Relaxed structures from a DFT study of the fcc Cu(111) / 4 atomic planes of CsCl-type RuAl(110) / fcc Cu(111) junction

They can include metastable forms and reference structures, such as a clean host or a free molecule. Learned potentials proposed many of the starting structures, and made any amorphous part.

The stack (Al32Cu180Ru32), relaxed in r2SCAN under constraints:
244
Lattice="5.0934 0 0 -1.4169 19.6328 0 0 0 41" pbc="T T F"
Cu 0.033 1.388 6.5
Cu 2.579 1.388 6.5
Cu 1.29 3.57 6.5
Cu 3.837 3.57 6.5
Cu 0.001 5.751 6.5
Cu 2.547 5.751 6.5
Cu 1.258 7.933 6.5
Cu 3.805 7.933 6.5
Cu -0.031 10.114 6.5
Cu 2.516 10.114 6.5
Cu 1.226 12.296 6.5
Cu 3.773 12.296 6.5
Cu -0.063 14.477 6.5
Cu 2.484 14.477 6.5
Cu 1.194 16.658 6.5
Cu 3.741 16.658 6.5
Cu -0.095 18.84 6.5
Cu 2.452 18.84 6.5
Cu 1.303 0.674 8.562
Cu 3.849 0.674 8.562
Cu 0.013 2.856 8.562
Cu 2.56 2.856 8.562
Cu 1.271 5.037 8.562
Cu 3.817 5.037 8.562
Cu -0.019 7.219 8.562
Cu 2.528 7.219 8.562
Cu 1.239 9.4 8.562
Cu 3.786 9.4 8.562
Cu -0.05 11.582 8.562
Cu 2.496 11.582 8.562
Cu 1.207 13.763 8.562
Cu 3.754 13.763 8.562
Cu -0.082 15.944 8.562
Cu 2.464 15.944 8.562
Cu 1.175 18.126 8.562
Cu 3.722 18.126 8.562
Cu 1.299 2.176 10.626
Cu 3.849 2.174 10.619
Cu 2.518 8.684 10.649
Cu 1.23 10.854 10.62
Cu 3.779 10.86 10.615
Cu -0.079 13.046 10.586
Cu 2.467 13.04 10.594
Cu 1.168 15.229 10.585
Cu 3.718 15.224 10.576
Cu -0.103 17.413 10.561
Cu 2.436 17.424 10.586
Cu -1.382 19.621 10.598
Cu 1.175 19.616 10.579
Cu -0.005 4.347 10.661
Cu 2.544 4.348 10.656
Cu 1.25 6.515 10.673
Cu 3.8 6.509 10.668
Cu -0.027 8.677 10.652
Cu 2.602 1.422 12.64
Cu 1.152 12.367 12.639
Cu 3.727 12.362 12.634
Cu -0.129 14.521 12.624
Cu 2.408 14.525 12.618
Cu 1.161 16.693 12.616
Cu 3.716 16.686 12.578
Cu -0.07 18.852 12.561
Cu 2.459 18.878 12.635
Cu 0.042 1.443 12.678
Cu 3.798 3.615 12.738
Cu -0.034 10.18 12.706
Cu 2.528 10.19 12.696
Cu 1.254 3.637 12.752
Cu -0.031 5.812 12.796
Cu 2.506 5.819 12.788
Cu 1.272 8.011 12.77
Cu 3.802 7.992 12.759
Cu 1.389 0.548 14.593
Cu -1.248 18.111 14.597
Cu 2.382 11.823 14.65
Cu 1.092 13.936 14.747
Cu 3.613 13.916 14.656
Cu -0.121 16.003 14.653
Cu 2.484 16.039 14.652
Cu 1.266 18.091 14.713
Cu 3.94 0.584 14.761
Cu 2.455 2.719 14.758
Cu -0.087 2.793 14.828
Cu 3.741 4.999 14.822
Cu 0.063 7.345 14.832
Cu 1.322 9.629 14.783
Cu 3.848 9.55 14.819
Cu -0.17 11.776 14.771
Cu 1.195 5.026 14.938
Cu 2.599 7.31 14.933
Ru 1.196 15.932 16.827
Ru 2.829 18.438 16.84
Ru 0.972 1.346 16.867
Ru 2.889 10.939 16.895
Ru -0.424 13.446 16.869
Al 3.741 15.937 16.943
Ru 2.781 3.782 16.96
Ru 4.479 6.144 16.967
Ru 1.091 8.507 16.979
Al 2.119 13.431 16.988
Al 0.285 18.459 16.967
Al 3.523 1.331 17.064
Al 0.232 3.764 17.124
Al 1.933 6.142 17.142
Al 3.641 8.524 17.122
Al 0.338 10.952 17.066
Al 0.111 0.023 18.977
Ru 2.654 0.021 19.036
Al 3.726 12.242 19.021
Al 0.358 14.718 18.988
Ru 2.905 14.706 19.004
Ru -0.495 17.186 18.983
Al 2.051 17.174 18.965
Al 1.878 2.477 19.075
Ru 4.421 2.482 19.134
Ru -0.558 9.797 19.148
Al 1.985 9.799 19.099
Ru 1.182 12.247 19.072
Ru 1.08 4.916 19.192
Al 3.63 4.93 19.16
Al 0.244 7.348 19.166
Ru 2.794 7.359 19.19
Ru 1.008 1.199 21.138
Ru -0.525 13.517 21.109
Ru 1.212 15.954 21.071
Al 3.762 15.963 21.096
Al 0.377 18.382 21.108
Ru 2.927 18.397 21.074
Al 3.551 1.204 21.199
Ru 2.771 3.661 21.235
Al 0.282 11.072 21.237
Ru 2.825 11.067 21.185
Al 2.025 13.515 21.156
Al 0.222 3.66 21.291
Al 1.952 6.141 21.297
Ru 4.499 6.13 21.282
Ru 1.099 8.61 21.254
Al 3.646 8.597 21.274
Al 0.367 14.785 23.137
Al 2.073 17.165 23.122
Al -1.317 19.546 23.144
Al 1.916 2.355 23.209
Al 3.681 12.364 23.19
Al 3.717 4.859 23.303
Al 0.252 7.384 23.319
Al 1.882 9.886 23.269
Ru 2.918 14.8 23.284
Ru -0.474 17.162 23.298
Ru 1.227 19.525 23.307
Ru 4.468 2.34 23.403
Ru 1.172 4.883 23.425
Ru 2.796 7.384 23.434
Ru -0.669 9.873 23.394
Ru 1.132 12.379 23.36
Cu 1.368 15.992 25.325
Cu 2.775 18.277 25.33
Cu 0.36 0.871 25.449
Cu 0.094 13.747 25.429
Cu 3.904 15.964 25.431
Cu 0.229 18.309 25.444
Cu 2.913 0.946 25.516
Cu 1.425 3.077 25.503
Cu 2.871 9.356 25.511
Cu 4.111 11.519 25.495
Cu 2.622 13.671 25.472
Cu 2.701 5.199 25.558
Cu 1.486 7.25 25.604
Cu 4.09 7.286 25.614
Cu 0.347 9.372 25.612
Cu 1.556 11.469 25.609
Cu 3.975 3.11 25.674
Cu 0.117 5.176 25.661
Cu 1.569 0.047 27.534
Cu 4.112 0.024 27.519
Cu 0.153 15.301 27.499
Cu 2.683 15.283 27.488
Cu -1.106 17.484 27.47
Cu 1.449 17.474 27.477
Cu 0.231 2.22 27.59
Cu 2.764 2.241 27.63
Cu 1.495 4.417 27.63
Cu 2.794 6.601 27.648
Cu 1.545 8.766 27.646
Cu 4.08 8.772 27.64
Cu 0.219 10.931 27.628
Cu 2.793 10.926 27.622
Cu 1.42 13.104 27.56
Cu 3.982 13.115 27.551
Cu 4.024 4.442 27.703
Cu 0.241 6.607 27.683
Cu 1.515 1.486 29.648
Cu 4.064 1.484 29.64
Cu 0.167 12.433 29.646
Cu 2.716 12.439 29.641
Cu 1.43 14.608 29.612
Cu 3.975 14.614 29.609
Cu 0.148 16.781 29.595
Cu 2.698 16.776 29.591
Cu -1.142 18.944 29.606
Cu 1.403 18.943 29.61
Cu 0.237 3.673 29.667
Cu 2.773 3.678 29.685
Cu 1.513 5.869 29.678
Cu 4.051 5.88 29.702
Cu 0.229 8.068 29.686
Cu 2.779 8.063 29.68
Cu 4.024 10.247 29.677
Cu 1.478 10.253 29.669
Cu 0.253 0.802 31.702
Cu 2.8 0.802 31.702
Cu 1.51 2.983 31.702
Cu 4.057 2.983 31.702
Cu 0.221 5.165 31.702
Cu 2.768 5.165 31.702
Cu 1.479 7.346 31.702
Cu 4.025 7.346 31.702
Cu 0.189 9.528 31.702
Cu 2.736 9.528 31.702
Cu 1.447 11.709 31.702
Cu 3.993 11.709 31.702
Cu 0.157 13.89 31.702
Cu 2.704 13.89 31.702
Cu -1.132 16.072 31.702
Cu 1.415 16.072 31.702
Cu 0.125 18.253 31.702
Cu 2.672 18.253 31.702
Cu 1.523 0.088 33.764
Cu 4.07 0.088 33.764
Cu 0.234 2.269 33.764
Cu 2.78 2.269 33.764
Cu 1.491 4.451 33.764
Cu 4.038 4.451 33.764
Cu 0.202 6.632 33.764
Cu 2.749 6.632 33.764
Cu 1.459 8.814 33.764
Cu 4.006 8.814 33.764
Cu 0.17 10.995 33.764
Cu 2.717 10.995 33.764
Cu 1.427 13.176 33.764
Cu 3.974 13.176 33.764
Cu 0.138 15.358 33.764
Cu 2.685 15.358 33.764
Cu -1.151 17.539 33.764
Cu 1.395 17.539 33.764

The stack (Al32Cu178Ru32), relaxed in r2SCAN under constraints:
242
Lattice="5.0934 0 0 -1.4169 19.6328 0 0 0 41" pbc="T T F"
Cu 0.033 1.388 6.5
Cu 2.579 1.388 6.5
Cu 1.29 3.57 6.5
Cu 3.837 3.57 6.5
Cu 0.001 5.751 6.5
Cu 2.547 5.751 6.5
Cu 1.258 7.933 6.5
Cu 3.805 7.933 6.5
Cu -0.031 10.114 6.5
Cu 2.516 10.114 6.5
Cu 1.226 12.296 6.5
Cu 3.773 12.296 6.5
Cu -0.063 14.477 6.5
Cu 2.484 14.477 6.5
Cu 1.194 16.658 6.5
Cu 3.741 16.658 6.5
Cu -0.095 18.84 6.5
Cu 2.452 18.84 6.5
Cu 1.303 0.674 8.562
Cu 3.849 0.674 8.562
Cu 0.013 2.856 8.562
Cu 2.56 2.856 8.562
Cu 1.271 5.037 8.562
Cu 3.817 5.037 8.562
Cu -0.019 7.219 8.562
Cu 2.528 7.219 8.562
Cu 1.239 9.4 8.562
Cu 3.786 9.4 8.562
Cu -0.05 11.582 8.562
Cu 2.496 11.582 8.562
Cu 1.207 13.763 8.562
Cu 3.754 13.763 8.562
Cu -0.082 15.944 8.562
Cu 2.464 15.944 8.562
Cu 1.175 18.126 8.562
Cu 3.722 18.126 8.562
Cu 1.31 2.144 10.568
Cu 3.856 2.14 10.579
Cu -0.019 4.335 10.576
Cu 2.528 4.332 10.574
Cu 1.223 6.516 10.61
Cu 3.766 6.514 10.611
Cu -0.055 8.688 10.638
Cu 2.497 8.686 10.637
Cu 1.23 10.871 10.63
Cu 3.774 10.861 10.626
Cu -0.075 13.061 10.624
Cu 2.478 13.069 10.616
Cu 1.164 15.246 10.647
Cu 3.716 15.247 10.639
Cu -0.104 17.413 10.635
Cu 2.44 17.423 10.643
Cu -1.367 19.594 10.603
Cu 1.18 19.589 10.608
Cu 0.086 1.477 12.605
Cu 2.609 1.478 12.621
Cu 1.209 3.613 12.579
Cu 3.765 3.609 12.599
Cu 2.414 5.734 12.654
Cu -0.109 5.75 12.655
Cu 1.208 7.924 12.709
Cu 3.741 7.901 12.73
Cu -0.006 10.141 12.723
Cu 2.537 10.109 12.723
Cu 3.734 12.299 12.662
Cu 1.208 12.355 12.669
Cu -0.171 14.513 12.722
Cu 2.386 14.551 12.719
Cu 1.166 16.757 12.738
Cu 3.7 16.753 12.724
Cu -0.053 18.936 12.676
Cu 2.513 18.976 12.697
Cu 1.455 0.997 14.684
Cu 4.028 1.4 14.691
Cu 2.394 3.423 14.661
Cu -0.116 3.915 14.657
Cu 3.557 6.119 14.712
Cu -0.103 8.646 14.715
Cu 1.422 11.045 14.719
Cu 3.43 13.555 14.719
Cu -0.115 15.961 14.724
Cu 1.355 18.391 14.718
Cu 1.012 6.283 14.767
Cu 2.448 8.608 14.821
Cu 3.97 11.008 14.808
Cu 0.882 13.595 14.812
Cu 2.43 15.981 14.828
Cu -1.199 18.336 14.791
Ru 0.586 2.457 16.661
Ru 2.313 4.94 16.701
Ru 4.09 7.432 16.78
Ru 0.694 9.839 16.807
Ru 2.426 12.291 16.76
Ru -0.933 14.74 16.816
Ru 0.753 17.143 16.811
Ru 2.49 19.589 16.751
Al 3.13 2.441 16.868
Al -0.227 4.983 16.888
Al 1.548 7.418 16.941
Al 3.237 9.853 16.949
Al -0.121 12.288 16.882
Al -0.062 19.574 16.923
Al 1.618 14.728 16.957
Al 3.299 17.15 16.958
Al 1.446 3.687 18.839
Ru 2.247 1.229 18.915
Al 4.796 1.24 18.857
Ru 3.994 3.694 18.89
Ru 0.656 6.154 18.944
Al 3.2 6.15 18.886
Al 1.621 18.403 18.937
Al -0.146 8.615 18.962
Ru 2.401 8.612 18.999
Al 1.581 11.071 18.96
Ru 4.127 11.064 18.995
Ru 0.727 13.502 18.996
Al 3.274 13.499 18.968
Al -0.103 15.951 18.988
Ru 2.444 15.955 19.018
Ru -0.926 18.407 18.984
Ru 3.913 0.035 21.002
Ru 0.579 2.468 20.958
Al 3.129 2.477 20.996
Al -0.235 4.897 21.011
Ru 2.317 4.906 20.968
Ru 4.084 7.348 21.026
Al 1.371 0.027 21.057
Al 1.536 7.358 21.089
Ru 0.741 9.817 21.078
Al 3.287 9.817 21.124
Al -0.108 12.284 21.11
Ru 2.439 12.275 21.1
Ru -0.982 14.744 21.1
Al 1.563 14.73 21.113
Ru 0.741 17.207 21.072
Al 3.29 17.209 21.125
Al 4.824 1.295 23.022
Al 1.442 3.675 23.01
Al 3.165 6.066 23.03
Al -0.085 8.53 23.079
Al 1.662 11.017 23.146
Al -0.209 16.009 23.133
Al 1.613 18.502 23.072
Ru 2.279 1.309 23.179
Ru 3.989 3.671 23.191
Ru 0.616 6.047 23.195
Al 3.263 13.518 23.159
Ru -0.937 18.515 23.244
Ru 2.465 8.518 23.266
Ru 4.208 11.042 23.262
Ru 0.716 13.515 23.275
Ru 2.336 15.996 23.26
Cu 0.69 2.505 25.207
Cu 2.096 4.789 25.219
Cu 4.488 0.253 25.3
Cu 3.228 2.484 25.319
Cu 4.644 4.834 25.328
Cu 3.313 7.015 25.337
Cu 1.925 0.177 25.352
Cu 0.775 7.088 25.413
Cu 4.386 9.216 25.357
Cu 0.6 11.336 25.406
Cu -0.611 13.387 25.449
Cu 0.767 15.492 25.378
Cu 2.003 17.65 25.371
Cu 1.839 9.241 25.531
Cu 3.106 11.308 25.496
Cu 1.994 13.425 25.464
Cu 3.338 15.509 25.485
Cu -0.552 17.604 25.492
Cu 1.997 1.789 27.364
Cu 4.56 1.805 27.376
Cu 0.759 3.981 27.356
Cu 3.3 3.994 27.352
Cu 1.996 6.166 27.402
Cu 4.545 6.192 27.419
Cu -0.689 19.241 27.435
Cu 1.875 19.251 27.425
Cu 0.648 8.389 27.508
Cu 3.209 8.369 27.459
Cu -0.609 10.56 27.484
Cu 0.692 12.739 27.503
Cu 3.232 12.742 27.534
Cu -0.559 14.899 27.512
Cu 1.975 14.905 27.505
Cu 0.688 17.06 27.497
Cu 3.205 17.065 27.504
Cu 1.92 10.584 27.557
Cu 0.741 1.112 29.484
Cu 3.287 1.118 29.481
Cu 2.008 3.282 29.464
Cu 4.551 3.286 29.47
Cu 0.71 5.45 29.485
Cu 3.258 5.452 29.482
Cu 1.956 7.628 29.511
Cu 4.498 7.63 29.522
Cu 3.225 9.818 29.531
Cu -0.592 12.01 29.541
Cu 0.674 14.198 29.546
Cu -0.628 16.388 29.54
Cu 1.918 16.381 29.548
Cu 0.61 18.575 29.512
Cu 3.154 18.569 29.519
Cu 0.668 9.823 29.552
Cu 1.947 12.02 29.564
Cu 3.217 14.203 29.552
Cu 2.015 0.397 31.572
Cu 4.562 0.397 31.572
Cu 0.726 2.578 31.572
Cu 3.272 2.578 31.572
Cu 1.983 4.759 31.572
Cu 4.53 4.759 31.572
Cu 0.694 6.941 31.572
Cu 3.24 6.941 31.572
Cu -0.596 9.122 31.572
Cu 1.951 9.122 31.572
Cu 0.662 11.304 31.572
Cu 3.209 11.304 31.572
Cu -0.627 13.485 31.572
Cu 1.919 13.485 31.572
Cu 0.63 15.667 31.572
Cu 3.177 15.667 31.572
Cu -0.659 17.848 31.572
Cu 1.887 17.848 31.572
Cu 1.996 1.864 33.634
Cu 4.542 1.864 33.634
Cu 0.706 4.045 33.634
Cu 3.253 4.045 33.634
Cu 1.964 6.227 33.634
Cu 4.51 6.227 33.634
Cu 0.674 8.408 33.634
Cu 3.221 8.408 33.634
Cu -0.615 10.59 33.634
Cu 1.932 10.59 33.634
Cu 0.643 12.771 33.634
Cu 3.189 12.771 33.634
Cu -0.647 14.953 33.634
Cu 1.9 14.953 33.634
Cu 0.611 17.134 33.634
Cu 3.157 17.134 33.634
Cu -0.679 19.315 33.634
Cu 1.868 19.315 33.634

The stack (Al32Cu176Ru32), relaxed in r2SCAN under constraints:
240
Lattice="5.0934 0 0 -1.4169 19.6328 0 0 0 41" pbc="T T F"
Cu 0.005 1.358 6.5
Cu 2.552 1.358 6.5
Cu 1.263 3.54 6.5
Cu 3.809 3.54 6.5
Cu -0.027 5.721 6.5
Cu 2.52 5.721 6.5
Cu 1.231 7.902 6.5
Cu 3.777 7.902 6.5
Cu -0.059 10.084 6.5
Cu 2.488 10.084 6.5
Cu 1.199 12.265 6.5
Cu 3.745 12.265 6.5
Cu -0.091 14.447 6.5
Cu 2.456 14.447 6.5
Cu 1.167 16.628 6.5
Cu 3.714 16.628 6.5
Cu -0.122 18.81 6.5
Cu 2.424 18.81 6.5
Cu 1.275 0.644 8.562
Cu 3.822 0.644 8.562
Cu -0.014 2.826 8.562
Cu 2.533 2.826 8.562
Cu 1.243 5.007 8.562
Cu 3.79 5.007 8.562
Cu -0.046 7.188 8.562
Cu 2.501 7.188 8.562
Cu 1.211 9.37 8.562
Cu 3.758 9.37 8.562
Cu -0.078 11.551 8.562
Cu 2.469 11.551 8.562
Cu 1.18 13.733 8.562
Cu 3.726 13.733 8.562
Cu -0.11 15.914 8.562
Cu 2.437 15.914 8.562
Cu 1.148 18.096 8.562
Cu 3.694 18.096 8.562
Cu 1.243 2.131 10.638
Cu 3.786 2.133 10.648
Cu -0.028 4.308 10.638
Cu 2.522 4.299 10.632
Cu 1.253 6.48 10.6
Cu 3.8 6.474 10.607
Cu -0.047 8.657 10.582
Cu 2.502 8.661 10.573
Cu 1.172 10.848 10.583
Cu 3.719 10.845 10.58
Cu -0.13 13.024 10.613
Cu 2.42 13.027 10.612
Cu 1.148 15.2 10.635
Cu 3.698 15.198 10.634
Cu -0.117 17.377 10.623
Cu 2.434 17.387 10.625
Cu 1.123 19.581 10.621
Cu 3.677 19.588 10.613
Cu 1.258 7.994 12.607
Cu 3.786 7.992 12.626
Cu -0.151 10.122 12.615
Cu 2.387 10.127 12.6
Cu -0.078 1.443 12.72
Cu 2.462 1.41 12.72
Cu 1.25 3.641 12.716
Cu 3.813 3.663 12.736
Cu 2.569 5.825 12.674
Cu 0.045 5.859 12.686
Cu 3.616 12.244 12.662
Cu 1.091 12.261 12.664
Cu -0.14 14.416 12.724
Cu 2.42 14.432 12.709
Cu 3.748 16.622 12.711
Cu 1.207 16.656 12.712
Cu -0.167 18.821 12.655
Cu 2.401 18.878 12.657
Cu 1.032 0.473 14.702
Cu 2.566 2.886 14.716
Cu 3.998 5.363 14.733
Cu 2.583 7.541 14.68
Cu 0.074 7.94 14.697
Cu 3.548 9.967 14.694
Cu 1.029 10.409 14.693
Cu -0.321 12.659 14.713
Cu 1.127 15.159 14.705
Cu 2.664 17.576 14.699
Cu 3.577 0.515 14.794
Cu 0.015 2.911 14.822
Cu 1.442 5.23 14.787
Cu 2.229 12.763 14.782
Cu 3.679 15.126 14.811
Cu 0.121 17.536 14.787
Ru 1.868 8.991 16.7
Ru 3.611 11.476 16.737
Ru 3.698 18.822 16.722
Ru 1.772 1.65 16.794
Ru 3.47 4.057 16.807
Ru 0.137 6.51 16.772
Ru 0.269 13.947 16.78
Ru 1.96 16.358 16.782
Al 1.152 18.819 16.845
Al 4.326 1.638 16.937
Al 2.679 6.492 16.939
Al 4.416 8.994 16.902
Al 1.068 11.505 16.916
Al 2.818 13.936 16.933
Al -0.592 16.371 16.919
Al 0.924 4.064 16.965
Al 0.879 0.397 18.916
Al 4.351 5.312 18.949
Al 1.005 7.774 18.904
Ru 0.194 10.23 18.935
Al 2.738 10.223 18.88
Al -0.605 12.694 18.914
Al 1.118 15.144 18.948
Al 2.841 17.595 18.918
Ru 3.425 0.402 18.957
Ru 0.068 2.858 19.004
Al 2.617 2.859 18.966
Ru 1.804 5.313 19
Ru 3.552 7.765 18.956
Ru 1.942 12.692 18.961
Ru 3.665 15.145 18.979
Ru 0.296 17.593 18.952
Ru 1.742 1.626 21.041
Ru 0.13 6.552 21.05
Ru 1.876 9.005 21.005
Al 1.067 11.459 21.037
Ru 3.616 11.46 20.998
Ru 0.261 13.916 21.046
Ru 3.698 18.806 21.025
Al 4.289 1.624 21.088
Al 0.943 4.093 21.125
Ru 3.489 4.087 21.068
Al 2.677 6.544 21.1
Al 4.422 9.005 21.057
Al 2.807 13.922 21.086
Al -0.57 16.358 21.086
Ru 1.974 16.358 21.052
Al 1.152 18.808 21.056
Al 2.76 10.256 23.037
Al 0.868 0.385 23.073
Al 2.61 2.812 23.085
Al 4.364 5.317 23.102
Al 0.996 7.824 23.068
Al -0.641 12.682 23.064
Al 2.862 17.581 23.086
Ru 3.416 0.373 23.223
Ru 3.537 7.805 23.235
Ru 0.214 10.263 23.196
Ru 1.913 12.669 23.207
Al 1.119 15.133 23.158
Ru 0.31 17.594 23.224
Ru 0.066 2.84 23.267
Ru 1.821 5.326 23.301
Ru 3.667 15.129 23.281
Cu 1.487 1.566 25.218
Cu 2.28 9.1 25.224
Cu 3.692 11.404 25.182
Cu 0.122 13.797 25.208
Cu 2.159 16.408 25.217
Cu 3.704 18.819 25.194
Cu 4.038 1.638 25.294
Cu 2.725 3.918 25.3
Cu 0.2 4.353 25.304
Cu 3.683 6.383 25.313
Cu 1.177 6.784 25.33
Cu -0.277 8.939 25.268
Cu 1.14 11.428 25.287
Cu 2.668 13.838 25.3
Cu -0.384 16.367 25.305
Cu 1.162 18.789 25.298
Cu 0.109 2.077 27.339
Cu 2.634 2.06 27.338
Cu 1.159 8.497 27.333
Cu 3.682 8.463 27.321
Cu -0.094 10.655 27.268
Cu 2.47 10.682 27.291
Cu 1.258 12.909 27.281
Cu 3.8 12.878 27.282
Cu -0.087 15.074 27.348
Cu 2.48 15.131 27.347
Cu 1.096 17.297 27.293
Cu 3.65 17.332 27.295
Cu -0.119 19.523 27.293
Cu 2.441 19.535 27.281
Cu 1.351 4.193 27.4
Cu 3.888 4.199 27.386
Cu -0.045 6.328 27.38
Cu 2.483 6.325 27.4
Cu 1.308 1.296 29.39
Cu 3.858 1.299 29.39
Cu 0.014 3.477 29.422
Cu 2.56 3.474 29.42
Cu 1.231 5.66 29.431
Cu 3.781 5.664 29.422
Cu -0.071 7.848 29.398
Cu 2.475 7.842 29.406
Cu 1.204 10.024 29.373
Cu 3.753 10.014 29.368
Cu -0.06 12.189 29.355
Cu 2.483 12.192 29.366
Cu 1.189 14.374 29.383
Cu 3.727 14.367 29.391
Cu -0.125 16.567 29.38
Cu 2.426 16.577 29.381
Cu 1.161 18.755 29.369
Cu 3.705 18.757 29.37
Cu 0.003 0.591 31.442
Cu 2.55 0.591 31.442
Cu 1.261 2.772 31.442
Cu 3.807 2.772 31.442
Cu -0.029 4.954 31.442
Cu 2.518 4.954 31.442
Cu 1.229 7.135 31.442
Cu 3.776 7.135 31.442
Cu -0.06 9.317 31.442
Cu 2.486 9.317 31.442
Cu 1.197 11.498 31.442
Cu 3.744 11.498 31.442
Cu -0.092 13.679 31.442
Cu 2.454 13.679 31.442
Cu 1.165 15.861 31.442
Cu 3.712 15.861 31.442
Cu -0.124 18.042 31.442
Cu 2.422 18.042 31.442
Cu -0.016 2.058 33.504
Cu 2.531 2.058 33.504
Cu 1.241 4.24 33.504
Cu 3.788 4.24 33.504
Cu -0.048 6.421 33.504
Cu 2.499 6.421 33.504
Cu 1.21 8.603 33.504
Cu 3.756 8.603 33.504
Cu -0.08 10.784 33.504
Cu 2.467 10.784 33.504
Cu 1.178 12.965 33.504
Cu 3.724 12.965 33.504
Cu -0.112 15.147 33.504
Cu 2.435 15.147 33.504
Cu 1.146 17.328 33.504
Cu 3.693 17.328 33.504
Cu -0.144 19.51 33.504
Cu 2.403 19.51 33.504
